Relaxed point defects in Hf3Pt3Sb4 (I-43d)

Each is one defect in a periodic cell, named by the atoms that it adds and removes. Nearby atoms may have rearranged, and its site needn't be the most stable one. Unless it was free, the lattice is the bulk crystal's, which may come from another functional.

Pt in place of one Sb atom (Hf24Pt25Sb31, charge -4, atomic moments summing to 0.7 μB), relaxed in r2SCAN:
80
Lattice="-9.4022 -9.4022 0 -9.4022 0 -9.4022 0 -9.4022 -9.4022" pbc="T T T"
Pt -17.899 -17.913 -17.905
Hf -12.93 -14.113 -16.48
Pt -10.638 -9.483 -16.413
Sb -15.601 -15.605 -15.598
Hf -9.33 -7.186 -15.576
Pt -14.128 -11.762 -15.265
Sb -10.284 -13.219 -14.979
Sb -8.569 -10.268 -14.977
Pt -11.761 -15.267 -14.133
Hf -16.465 -12.932 -14.107
Hf -11.769 -10.606 -14.102
Pt -7.108 -8.22 -14.086
Sb -13.257 -13.256 -13.255
Sb -5.564 -10.245 -13.26
Sb -14.971 -10.27 -13.23
Hf -14.104 -16.475 -12.918
Pt -9.383 -11.77 -12.917
Sb -10.855 -7.926 -12.652
Sb -7.941 -6.166 -12.623
Pt -15.272 -14.138 -11.775
Hf -10.617 -14.088 -11.77
Pt -12.911 -9.382 -11.779
Hf -10.571 -4.708 -11.763
Hf -8.227 -9.431 -11.749
Pt -3.523 -9.418 -11.736
Sb -7.922 -12.647 -10.867
Sb -10.9 -10.899 -10.898
Sb -7.901 -3.245 -10.919
Pt -9.496 -16.403 -10.626
Hf -14.093 -11.763 -10.621
Hf -4.714 -11.755 -10.554
Pt -9.402 -7.061 -10.571
Sb -13.224 -14.983 -10.284
Sb -14.96 -8.562 -10.268
Sb -5.556 -8.538 -10.254
Sb -13.248 -5.557 -10.249
Pt -16.384 -10.635 -9.486
Pt -11.771 -12.915 -9.393
Pt -7.052 -10.583 -9.408
Hf -11.745 -8.233 -9.415
Hf -7.048 -5.862 -9.42
Pt -11.728 -3.513 -9.424
Hf -7.205 -15.6 -9.299
Hf -2.163 -8.237 -9.324
Sb -10.271 -14.967 -8.568
Sb -8.537 -8.544 -8.538
Sb -10.257 -5.545 -8.546
Hf -9.418 -11.755 -8.21
Pt -14.085 -7.101 -8.218
Pt -4.686 -7.046 -8.232
Hf -9.314 -2.156 -8.221
Sb -6.16 -12.632 -7.926
Sb -12.654 -10.867 -7.924
Sb -3.253 -10.92 -7.912
Sb -6.18 -3.241 -7.913
Hf -15.598 -9.301 -7.198
Pt -8.22 -14.086 -7.101
Pt -10.578 -9.402 -7.066
Hf -3.517 -4.705 -7.06
Hf -5.876 -9.405 -7.047
Pt -8.239 -4.697 -7.041
Sb -12.623 -7.928 -6.168
Sb -3.232 -7.913 -6.178
Sb -6.198 -6.198 -6.2
Pt -4.71 -2.36 -5.879
Hf -9.411 -7.045 -5.845
Sb -10.249 -13.237 -5.56
Sb -8.538 -10.255 -5.555
Hf -11.761 -10.565 -4.714
Pt -7.045 -8.229 -4.691
Pt -2.337 -5.881 -4.722
Hf -7.054 -3.529 -4.697
Sb -3.834 -3.848 -3.844
Pt -9.4 -11.728 -3.515
Hf -4.699 -7.056 -3.508
Sb -10.922 -7.913 -3.25
Sb -7.92 -6.183 -3.221
Pt -5.88 -4.702 -2.363
Hf -8.236 -9.332 -2.137
Sb -1.481 -1.48 -1.487

Sb in place of one Pt atom (Hf24Pt23Sb33, charge +1, atomic moments summing to 1.4 μB), relaxed in r2SCAN:
80
Lattice="-9.4022 -9.4022 0 -9.4022 0 -9.4022 0 -9.4022 -9.4022" pbc="T T T"
Sb -17.977 -17.955 -17.957
Hf -12.911 -14.154 -16.472
Pt -10.588 -9.419 -16.459
Sb -15.676 -15.61 -15.568
Pt -14.022 -11.826 -15.289
Hf -9.429 -7.061 -15.276
Sb -10.288 -13.231 -14.957
Sb -8.576 -10.295 -14.957
Pt -11.741 -15.301 -14.11
Hf -16.377 -12.973 -14.108
Hf -11.766 -10.59 -14.101
Pt -7.145 -8.236 -14.082
Sb -14.955 -10.315 -13.283
Sb -13.237 -13.285 -13.224
Sb -5.618 -10.259 -13.233
Hf -14.196 -16.473 -12.855
Pt -9.426 -11.772 -12.898
Sb -10.885 -7.922 -12.618
Sb -7.937 -6.181 -12.575
Pt -3.534 -9.453 -11.794
Pt -12.942 -9.431 -11.798
Hf -10.555 -4.688 -11.751
Pt -15.281 -14.103 -11.714
Hf -10.614 -14.101 -11.739
Hf -8.243 -9.432 -11.733
Sb -7.943 -3.203 -10.952
Sb -7.926 -12.621 -10.869
Sb -10.893 -10.875 -10.839
Pt -9.432 -16.461 -10.586
Hf -14.126 -11.771 -10.576
Hf -4.69 -11.781 -10.576
Pt -9.44 -7.069 -10.557
Sb -13.217 -14.957 -10.268
Sb -15.006 -8.554 -10.3
Sb -5.507 -8.534 -10.264
Sb -13.29 -5.57 -10.243
Hf -11.912 -8.158 -9.569
Hf -7.108 -15.264 -9.404
Pt -11.744 -12.922 -9.379
Pt -16.51 -10.583 -9.447
Pt -7.001 -10.593 -9.418
Hf -2.336 -8.256 -9.412
Hf -7.006 -5.813 -9.391
Pt -11.749 -3.558 -9.43
Sb -8.199 -8.388 -8.625
Sb -10.283 -14.976 -8.537
Sb -10.28 -5.599 -8.52
Pt -14.213 -7.052 -8.229
Pt -4.624 -7.044 -8.224
Hf -9.412 -2.364 -8.236
Hf -9.377 -11.768 -8.144
Sb -6.189 -3.196 -7.951
Sb -6.161 -12.632 -7.917
Sb -12.752 -10.93 -7.934
Sb -3.198 -10.918 -7.93
Pt -8.245 -14.086 -7.091
Hf -15.401 -9.418 -7.065
Sb -10.531 -9.036 -7.147
Pt -8.228 -4.667 -7.063
Hf -5.773 -9.405 -7.045
Hf -3.543 -4.697 -7.037
Sb -3.192 -7.916 -6.176
Sb -6.155 -6.174 -6.202
Sb -12.926 -7.854 -6.053
Pt -4.783 -2.362 -5.861
Hf -9.27 -6.813 -5.723
Sb -10.273 -13.23 -5.565
Sb -8.291 -10.502 -5.578
Pt -7.028 -8.252 -4.751
Hf -11.821 -10.587 -4.688
Pt -2.356 -5.87 -4.688
Hf -7.066 -3.532 -4.69
Sb -3.85 -3.836 -3.847
Pt -9.491 -11.709 -3.543
Hf -4.702 -7.076 -3.517
Sb -10.895 -7.946 -3.245
Sb -7.88 -6.241 -3.175
Hf -8.237 -9.422 -2.414
Pt -5.887 -4.7 -2.369
Sb -1.507 -1.496 -1.48

Sb in place of one Pt atom (Hf24Pt23Sb33, charge -1), relaxed in r2SCAN:
80
Lattice="-9.4022 -9.4022 0 -9.4022 0 -9.4022 0 -9.4022 -9.4022" pbc="T T T"
Sb -17.991 -17.942 -17.962
Hf -12.908 -14.192 -16.469
Pt -10.589 -9.413 -16.458
Sb -15.692 -15.618 -15.562
Pt -13.985 -11.843 -15.286
Hf -9.442 -7.043 -15.269
Sb -10.27 -13.238 -14.961
Sb -8.587 -10.303 -14.958
Pt -11.7 -15.311 -14.137
Hf -16.364 -12.971 -14.107
Hf -11.759 -10.595 -14.091
Pt -7.188 -8.237 -14.067
Sb -14.932 -10.32 -13.288
Sb -13.245 -13.327 -13.218
Sb -5.625 -10.255 -13.237
Hf -14.215 -16.479 -12.876
Pt -9.415 -11.78 -12.896
Sb -10.891 -7.916 -12.6
Sb -7.947 -6.178 -12.555
Pt -12.935 -9.434 -11.787
Pt -3.532 -9.435 -11.813
Hf -10.54 -4.683 -11.75
Pt -15.29 -14.108 -11.677
Hf -10.633 -14.097 -11.739
Hf -8.243 -9.438 -11.709
Sb -7.959 -3.202 -10.972
Sb -7.917 -12.634 -10.865
Sb -10.88 -10.881 -10.836
Pt -9.432 -16.447 -10.592
Hf -14.142 -11.755 -10.562
Hf -4.681 -11.781 -10.601
Pt -9.438 -7.096 -10.534
Sb -13.202 -14.928 -10.258
Sb -15.017 -8.559 -10.297
Sb -5.492 -8.53 -10.268
Sb -13.292 -5.582 -10.241
Pt -16.563 -10.579 -9.459
Hf -11.928 -8.186 -9.518
Hf -7.106 -15.264 -9.4
Pt -6.961 -10.603 -9.436
Hf -2.325 -8.247 -9.429
Hf -7.009 -5.857 -9.383
Pt -11.756 -3.56 -9.438
Pt -11.716 -12.901 -9.341
Sb -8.191 -8.426 -8.586
Sb -10.263 -14.957 -8.533
Sb -10.293 -5.608 -8.522
Pt -14.206 -7.067 -8.208
Pt -4.602 -7.042 -8.227
Hf -9.425 -2.379 -8.238
Hf -9.358 -11.682 -8.129
Sb -12.855 -10.869 -8.032
Sb -6.208 -3.188 -7.965
Sb -6.153 -12.642 -7.909
Sb -3.191 -10.918 -7.934
Pt -8.247 -14.072 -7.069
Hf -15.441 -9.417 -7.058
Hf -5.739 -9.4 -7.059
Sb -10.532 -9.055 -7.138
Pt -8.226 -4.682 -7.082
Hf -3.542 -4.659 -7.044
Sb -3.182 -7.908 -6.169
Sb -6.143 -6.17 -6.207
Sb -12.983 -7.901 -5.964
Pt -4.787 -2.349 -5.879
Hf -9.259 -6.849 -5.747
Sb -10.291 -13.2 -5.574
Sb -8.228 -10.53 -5.569
Hf -11.826 -10.551 -4.766
Pt -6.998 -8.252 -4.746
Pt -2.357 -5.857 -4.682
Hf -7.059 -3.542 -4.695
Sb -3.852 -3.817 -3.847
Pt -9.513 -11.687 -3.553
Hf -4.69 -7.073 -3.508
Sb -10.884 -7.946 -3.255
Sb -7.881 -6.24 -3.187
Hf -8.234 -9.423 -2.442
Pt -5.884 -4.712 -2.374
Sb -1.523 -1.488 -1.49

Sb in place of one Pt atom (Hf24Pt23Sb33, charge -3), loosely relaxed in r2SCAN:
80
Lattice="-9.4022 -9.4022 0 -9.4022 0 -9.4022 0 -9.4022 -9.4022" pbc="T T T"
Sb -17.99 -17.925 -17.959
Hf -12.897 -14.204 -16.461
Pt -10.588 -9.414 -16.465
Sb -15.666 -15.639 -15.554
Pt -13.972 -11.836 -15.293
Hf -9.441 -7.024 -15.258
Sb -10.269 -13.255 -14.967
Sb -8.587 -10.301 -14.959
Pt -11.678 -15.326 -14.147
Hf -16.367 -12.976 -14.114
Hf -11.748 -10.6 -14.083
Pt -7.212 -8.236 -14.05
Sb -14.922 -10.324 -13.282
Sb -13.223 -13.335 -13.234
Sb -5.612 -10.239 -13.213
Hf -14.203 -16.467 -12.877
Pt -9.408 -11.79 -12.898
Sb -10.893 -7.926 -12.607
Sb -7.952 -6.177 -12.534
Pt -12.929 -9.423 -11.782
Pt -3.531 -9.382 -11.762
Hf -10.542 -4.691 -11.755
Pt -15.282 -14.099 -11.726
Hf -10.633 -14.106 -11.745
Hf -8.255 -9.426 -11.691
Sb -7.952 -3.208 -10.977
Sb -7.897 -12.597 -10.857
Sb -10.876 -10.885 -10.829
Pt -9.421 -16.432 -10.606
Hf -4.687 -11.754 -10.589
Hf -14.17 -11.739 -10.588
Pt -9.488 -7.095 -10.535
Sb -13.205 -14.905 -10.266
Sb -15.017 -8.557 -10.297
Sb -5.515 -8.493 -10.246
Sb -13.282 -5.6 -10.244
Pt -16.592 -10.572 -9.464
Hf -11.891 -8.248 -9.457
Pt -11.762 -3.56 -9.454
Hf -7.102 -15.251 -9.402
Pt -6.978 -10.553 -9.379
Hf -2.319 -8.227 -9.444
Hf -6.991 -5.834 -9.379
Pt -11.712 -12.898 -9.33
Sb -10.254 -14.954 -8.536
Sb -8.198 -8.297 -8.536
Sb -10.292 -5.602 -8.51
Hf -9.331 -11.723 -8.178
Pt -14.188 -7.083 -8.205
Pt -4.563 -7.025 -8.22
Hf -9.437 -2.38 -8.241
Sb -12.926 -10.859 -8.11
Sb -6.23 -3.192 -7.982
Sb -6.152 -12.641 -7.907
Sb -3.189 -10.914 -7.947
Hf -15.462 -9.415 -7.057
Hf -5.721 -9.392 -7.069
Sb -10.567 -9.296 -7.087
Pt -8.239 -4.665 -7.065
Pt -8.235 -14.101 -7.035
Hf -3.53 -4.649 -7.036
Sb -3.177 -7.907 -6.154
Sb -6.151 -6.151 -6.214
Sb -12.984 -7.916 -5.931
Pt -4.816 -2.336 -5.892
Hf -9.255 -7.011 -5.842
Sb -10.301 -13.17 -5.583
Sb -8.21 -10.519 -5.585
Hf -11.87 -10.583 -4.771
Pt -6.964 -8.25 -4.748
Pt -2.354 -5.846 -4.671
Hf -7.073 -3.545 -4.705
Sb -3.877 -3.808 -3.848
Pt -9.485 -11.683 -3.563
Hf -4.683 -7.066 -3.493
Sb -10.861 -7.958 -3.281
Sb -7.892 -6.222 -3.229
Hf -8.234 -9.41 -2.439
Pt -5.889 -4.714 -2.351
Sb -1.53 -1.493 -1.51

Sb in place of one Pt atom (Hf24Pt23Sb33, charge -2, atomic moments summing to 0.7 μB), relaxed in r2SCAN:
80
Lattice="-9.4022 -9.4022 0 -9.4022 0 -9.4022 0 -9.4022 -9.4022" pbc="T T T"
Sb -17.989 -17.934 -17.959
Hf -12.905 -14.198 -16.466
Pt -10.589 -9.415 -16.461
Sb -15.681 -15.624 -15.559
Pt -13.98 -11.839 -15.289
Hf -9.442 -7.035 -15.266
Sb -10.27 -13.247 -14.963
Sb -8.587 -10.302 -14.958
Pt -11.691 -15.318 -14.14
Hf -16.367 -12.972 -14.109
Hf -11.754 -10.6 -14.087
Pt -7.198 -8.236 -14.062
Sb -14.931 -10.324 -13.285
Sb -13.233 -13.33 -13.226
Sb -5.616 -10.246 -13.227
Hf -14.208 -16.476 -12.876
Pt -9.413 -11.783 -12.896
Sb -10.891 -7.923 -12.604
Sb -7.945 -6.176 -12.547
Pt -12.932 -9.436 -11.787
Pt -3.528 -9.414 -11.794
Hf -10.543 -4.684 -11.754
Pt -15.283 -14.099 -11.698
Hf -10.633 -14.103 -11.739
Hf -8.244 -9.433 -11.703
Sb -7.954 -3.204 -10.971
Sb -7.911 -12.618 -10.858
Sb -10.878 -10.883 -10.829
Pt -9.428 -16.442 -10.596
Hf -14.146 -11.75 -10.563
Hf -4.683 -11.768 -10.596
Pt -9.462 -7.088 -10.539
Sb -13.204 -14.925 -10.262
Sb -15.014 -8.56 -10.297
Sb -5.499 -8.515 -10.263
Sb -13.292 -5.589 -10.242
Pt -16.571 -10.576 -9.458
Hf -11.914 -8.207 -9.503
Hf -7.108 -15.255 -9.397
Pt -6.97 -10.579 -9.412
Hf -2.322 -8.242 -9.439
Hf -7.004 -5.841 -9.38
Pt -11.76 -3.561 -9.445
Pt -11.726 -12.902 -9.338
Sb -8.186 -8.36 -8.571
Sb -10.261 -14.955 -8.532
Sb -10.293 -5.604 -8.516
Pt -14.202 -7.073 -8.207
Pt -4.583 -7.041 -8.225
Hf -9.432 -2.378 -8.242
Hf -9.363 -11.685 -8.142
Sb -12.87 -10.866 -8.037
Sb -6.216 -3.191 -7.972
Sb -6.157 -12.638 -7.907
Sb -3.191 -10.917 -7.941
Pt -8.244 -14.081 -7.051
Hf -15.448 -9.42 -7.055
Hf -5.733 -9.398 -7.063
Sb -10.534 -9.137 -7.135
Pt -8.233 -4.67 -7.075
Hf -3.542 -4.663 -7.037
Sb -3.181 -7.909 -6.162
Sb -6.147 -6.162 -6.211
Sb -12.983 -7.91 -5.953
Pt -4.811 -2.355 -5.878
Hf -9.251 -6.913 -5.784
Sb -10.297 -13.185 -5.577
Sb -8.225 -10.528 -5.575
Hf -11.84 -10.571 -4.802
Pt -6.981 -8.252 -4.749
Pt -2.355 -5.853 -4.677
Hf -7.067 -3.547 -4.695
Sb -3.863 -3.816 -3.842
Pt -9.499 -11.689 -3.554
Hf -4.688 -7.074 -3.5
Sb -10.871 -7.956 -3.271
Sb -7.887 -6.235 -3.203
Hf -8.233 -9.418 -2.44
Pt -5.889 -4.714 -2.362
Sb -1.527 -1.492 -1.499

Hf in place of one Sb atom (Hf49Pt48Sb63, charge +3), relaxed in r2SCAN:
160
Lattice="9.4022 9.4022 -9.4022 9.4022 9.4022 9.4022 9.4022 -9.4022 -9.4022" pbc="T T T"
Pt 17.736 0.149 -16.532
Sb 15.601 1.478 -15.567
Sb 21.996 3.194 -15.607
Hf 18.685 2.427 -15.097
Hf 16.45 -1.173 -14.062
Pt 16.383 3.552 -14.064
Hf 14.064 2.36 -12.9
Sb 17.27 1.504 -12.572
Sb 20.316 3.157 -12.612
Pt 12.955 -4.66 -11.823
Pt 22.321 4.691 -11.776
Pt 15.267 -0.01 -11.728
Pt 12.91 4.703 -11.732
Hf 17.627 4.7 -11.736
Sb 10.912 6.246 -10.859
Sb 20.294 6.178 -10.903
Hf 14.102 -2.331 -10.584
Pt 18.811 2.341 -10.573
Hf 14.155 7.046 -10.576
Hf 23.514 7.041 -10.602
Sb 13.232 0.858 -10.248
Sb 14.946 3.848 -10.246
Hf 11.844 -5.699 -9.511
Pt 11.741 -1.172 -9.399
Hf 16.451 1.183 -9.382
Hf 11.738 3.511 -9.399
Hf 21.157 3.518 -9.404
Pt 16.474 5.867 -9.416
Pt 21.164 8.215 -9.415
Pt 11.693 8.314 -9.269
Sb 10.25 0.863 -8.548
Sb 17.956 3.836 -8.544
Hf 9.384 -2.359 -8.221
Pt 14.103 2.343 -8.212
Hf 18.824 7.048 -8.228
Hf 9.389 7.063 -8.222
Sb 12.552 -3.209 -7.894
Sb 15.583 -1.506 -7.914
Sb 12.635 6.199 -7.915
Sb 22.034 6.192 -7.922
Sb 15.637 7.873 -7.901
Sb 25.07 7.944 -7.883
Pt 10.539 -4.794 -7.057
Pt 8.223 -0.004 -7.057
Hf 12.925 -0.001 -7.051
Pt 17.621 -0.014 -7.05
Pt 10.595 4.705 -7.07
Pt 19.992 4.7 -7.062
Pt 17.635 9.408 -7.063
Hf 22.33 9.396 -7.063
Hf 15.316 4.659 -7.04
Hf 13.114 9.28 -6.96
Sb 15.593 10.906 -6.251
Sb 6.202 1.502 -6.197
Sb 15.597 1.475 -6.174
Sb 12.61 3.209 -6.185
Pt 14.09 -2.373 -5.886
Hf 18.8 2.331 -5.891
Hf 9.404 2.352 -5.902
Pt 23.513 7.076 -5.893
Hf 18.806 11.752 -5.885
Pt 14.152 6.981 -5.846
Sb 8.517 -3.851 -5.567
Sb 10.249 -0.865 -5.56
Sb 17.963 5.54 -5.556
Sb 8.571 5.574 -5.571
Sb 10.275 8.517 -5.615
Sb 19.664 8.555 -5.568
Pt 11.752 10.539 -4.782
Hf 11.726 -3.531 -4.703
Hf 7.041 -1.155 -4.694
Hf 16.45 -1.206 -4.697
Pt 11.749 1.171 -4.707
Pt 7.072 3.54 -4.714
Pt 16.471 3.505 -4.696
Hf 11.756 5.852 -4.689
Hf 21.173 5.914 -4.744
Hf 16.476 8.217 -4.702
Pt 21.151 10.588 -4.7
Pt 16.431 12.918 -4.721
Sb 13.233 -0.871 -3.852
Sb 5.605 5.589 -3.869
Sb 22.648 8.557 -3.851
Sb 5.532 -3.797 -3.811
Sb 14.991 5.525 -3.792
Sb 13.243 8.517 -3.839
Hf 4.714 2.356 -3.557
Pt 9.385 -2.363 -3.529
Hf 14.108 2.334 -3.517
Pt 9.413 7.064 -3.527
Pt 18.79 7.07 -3.536
Hf 14.1 11.728 -3.539
Sb 7.909 1.499 -3.216
Sb 17.348 1.512 -3.154
Sb 10.908 3.201 -3.203
Sb 20.294 3.226 -3.199
Sb 17.298 10.894 -3.225
Sb 20.283 12.631 -3.213
Hf 10.573 -0.01 -2.356
Pt 15.288 -0.006 -2.384
Hf 8.259 4.707 -2.36
Hf 17.633 4.74 -2.355
Hf 10.581 9.392 -2.354
Pt 15.28 9.384 -2.362
Hf 19.968 9.421 -2.351
Hf 17.605 14.102 -2.361
Pt 5.876 0.006 -2.343
Pt 12.938 4.69 -2.325
Sb 7.913 -1.48 -1.491
Sb 10.899 6.186 -1.49
Sb 20.308 6.23 -1.532
Sb 7.92 7.914 -1.486
Sb 17.315 7.914 -1.478
Pt 9.402 2.343 -1.177
Pt 18.79 11.759 -1.184
Pt 18.94 2.28 -1.079
Hf 14.108 7.045 -1.148
Sb 13.26 0.846 -0.862
Sb 3.795 0.86 -0.889
Sb 5.555 3.837 -0.886
Sb 13.249 10.243 -0.869
Sb 14.951 13.243 -0.87
Sb 14.97 3.829 -0.829
Hf 7.047 1.194 -0.014
Hf 16.463 1.184 -0.012
Hf 11.754 3.496 0.006
Pt 7.039 5.871 -0.019
Pt 16.464 5.872 0.01
Pt 11.746 8.223 -0.002
Hf 16.448 10.585 -0.005
Pt 16.427 15.286 -0.003
Sb 10.271 0.849 0.848
Sb 8.533 3.841 0.849
Sb 17.916 3.786 0.868
Sb 10.258 10.25 0.866
Sb 17.944 13.257 0.853
Hf 1.045 1.024 1.02
Pt 4.609 2.35 1.138
Pt 14.107 2.328 1.192
Hf 9.394 7.047 1.174
Pt 14.101 11.744 1.167
Sb 12.602 6.202 1.508
Sb 15.589 7.91 1.498
Hf 5.858 4.699 2.318
Pt 10.573 4.692 2.343
Hf 12.915 9.414 2.349
Hf 15.278 14.101 2.34
Hf 15.24 4.711 2.357
Sb 12.61 3.212 3.206
Sb 12.62 12.62 3.204
Pt 14.087 7.077 3.542
Sb 8.534 5.547 3.832
Sb 10.251 8.542 3.853
Hf 11.736 5.882 4.704
Pt 11.736 10.6 4.694
Sb 5.548 5.546 5.545
Sb 13.228 8.578 5.572
Pt 9.401 7.021 5.883
Hf 10.585 9.39 7.046
Sb 7.908 7.909 7.907

One Hf vacancy (Hf47Pt48Sb64, charge -4), relaxed in r2SCAN:
159
Lattice="9.4022 9.4022 -9.4022 9.4022 9.4022 9.4022 9.4022 -9.4022 -9.4022" pbc="T T T"
Pt 17.646 0.001 -16.455
Sb 15.605 1.487 -15.598
Hf 18.867 2.315 -15.299
Hf 16.486 -1.187 -14.104
Pt 16.472 3.514 -14.111
Sb 14.956 -3.843 -13.252
Hf 14.119 2.345 -12.937
Sb 17.313 1.472 -12.621
Sb 20.286 3.277 -12.582
Pt 12.904 -4.67 -11.762
Pt 15.269 -0.005 -11.754
Pt 12.951 4.698 -11.785
Hf 17.652 4.704 -11.771
Pt 22.353 4.711 -11.723
Sb 17.292 -1.497 -10.88
Sb 20.302 6.2 -10.894
Sb 17.314 7.897 -10.899
Hf 14.092 -2.354 -10.569
Pt 18.796 2.332 -10.579
Hf 23.521 7.061 -10.568
Hf 14.065 7.07 -10.534
Sb 13.23 0.864 -10.276
Sb 14.971 3.84 -10.271
Pt 11.64 8.242 -9.585
Hf 11.791 -5.921 -9.385
Pt 11.743 -1.17 -9.409
Hf 16.445 1.174 -9.409
Hf 21.162 3.513 -9.406
Hf 11.782 3.58 -9.378
Pt 16.476 5.862 -9.406
Pt 21.156 8.231 -9.401
Sb 10.271 0.869 -8.53
Sb 17.961 3.831 -8.55
Sb 8.549 3.852 -8.532
Sb 19.655 10.256 -8.537
Hf 9.397 -2.347 -8.236
Pt 14.091 2.345 -8.228
Hf 9.464 7.091 -8.206
Hf 18.77 7.053 -8.234
Sb 12.614 -3.214 -7.926
Sb 15.593 -1.488 -7.907
Sb 22.016 6.196 -7.916
Sb 12.569 6.285 -7.914
Sb 15.552 7.911 -7.937
Sb 25.008 7.915 -7.906
Pt 10.579 -4.689 -7.071
Pt 8.226 0.003 -7.053
Hf 12.919 0.002 -7.052
Pt 17.629 0.003 -7.053
Hf 15.292 4.705 -7.087
Pt 19.986 4.701 -7.056
Pt 17.61 9.406 -7.054
Hf 22.334 9.404 -7.052
Pt 10.579 4.688 -7.033
Sb 6.185 1.478 -6.18
Sb 15.592 1.49 -6.195
Sb 12.617 3.22 -6.177
Sb 22.027 3.228 -6.185
Sb 15.549 10.894 -6.166
Sb 12.572 12.527 -6.188
Sb 22.017 12.615 -6.186
Pt 14.091 -2.342 -5.874
Hf 9.397 2.351 -5.866
Hf 18.81 2.358 -5.884
Pt 14.212 6.872 -5.89
Pt 23.501 7.058 -5.879
Hf 18.77 11.754 -5.868
Sb 8.55 -3.849 -5.571
Sb 10.267 -0.865 -5.572
Sb 17.94 5.569 -5.581
Sb 10.304 8.524 -5.559
Sb 19.651 8.553 -5.565
Sb 8.54 5.553 -5.544
Hf 11.783 -3.576 -4.725
Hf 7.055 -1.188 -4.702
Hf 16.444 -1.169 -4.695
Pt 11.745 1.174 -4.698
Pt 7.038 3.514 -4.701
Pt 16.458 3.53 -4.723
Hf 11.792 5.926 -4.718
Hf 21.137 5.892 -4.707
Hf 16.387 8.247 -4.739
Pt 21.157 10.576 -4.706
Pt 16.474 12.945 -4.7
Pt 11.643 10.567 -4.517
Sb 13.281 8.542 -3.931
Sb 5.589 -3.842 -3.849
Sb 13.228 -0.862 -3.828
Sb 14.973 5.53 -3.779
Sb 22.637 8.54 -3.842
Sb 14.974 14.97 -3.831
Hf 14.062 11.738 -3.566
Pt 9.412 -2.352 -3.539
Hf 4.668 2.326 -3.468
Hf 14.092 2.358 -3.533
Pt 9.377 7.051 -3.51
Pt 18.783 7.063 -3.538
Sb 7.896 1.485 -3.201
Sb 17.29 1.503 -3.222
Sb 10.867 3.203 -3.208
Sb 20.284 3.22 -3.216
Sb 17.311 10.913 -3.201
Sb 20.303 12.606 -3.208
Pt 5.871 -0.02 -2.365
Pt 15.27 0.005 -2.352
Hf 8.21 4.685 -2.351
Hf 17.613 4.722 -2.351
Hf 10.551 9.37 -2.355
Hf 19.955 9.407 -2.359
Hf 10.552 -0.002 -2.343
Pt 12.903 4.676 -2.343
Pt 15.273 9.422 -2.338
Hf 17.653 14.105 -2.333
Sb 17.316 -1.467 -1.481
Sb 10.88 6.184 -1.484
Sb 20.268 6.201 -1.492
Sb 17.301 7.924 -1.497
Sb 20.287 15.531 -1.52
Pt 9.381 2.343 -1.161
Pt 18.781 2.354 -1.189
Hf 14.07 7.078 -1.232
Pt 18.816 11.757 -1.16
Sb 13.238 0.864 -0.859
Sb 14.954 3.847 -0.851
Sb 5.568 3.876 -0.922
Sb 13.237 10.278 -0.864
Sb 14.988 13.249 -0.85
Sb 3.881 0.862 -0.769
Hf 6.987 1.161 0.04
Hf 16.487 1.189 0.001
Hf 11.734 3.516 0.006
Pt 7.055 5.876 0.02
Pt 16.442 5.891 -0.002
Pt 11.762 8.227 0.004
Hf 16.458 10.596 0.002
Pt 16.474 15.293 0.004
Sb 17.94 3.851 0.844
Sb 0.905 0.885 0.862
Sb 8.535 3.836 0.879
Sb 10.266 10.258 0.862
Pt 14.099 2.347 1.18
Pt 4.81 2.535 1.19
Hf 9.407 7.048 1.183
Pt 14.111 11.759 1.181
Sb 12.623 6.182 1.486
Sb 15.588 7.925 1.48
Hf 15.289 4.693 2.347
Hf 5.89 4.7 2.385
Pt 10.583 4.702 2.353
Hf 12.943 9.405 2.35
Hf 15.29 14.114 2.354
Pt 14.111 7.05 3.523
Sb 8.56 5.574 3.849
Sb 10.262 8.552 3.841
Hf 11.76 5.894 4.705
Pt 11.764 10.581 4.694
Sb 13.234 8.53 5.567
Pt 9.394 7.072 5.88
Hf 10.552 9.438 7.055
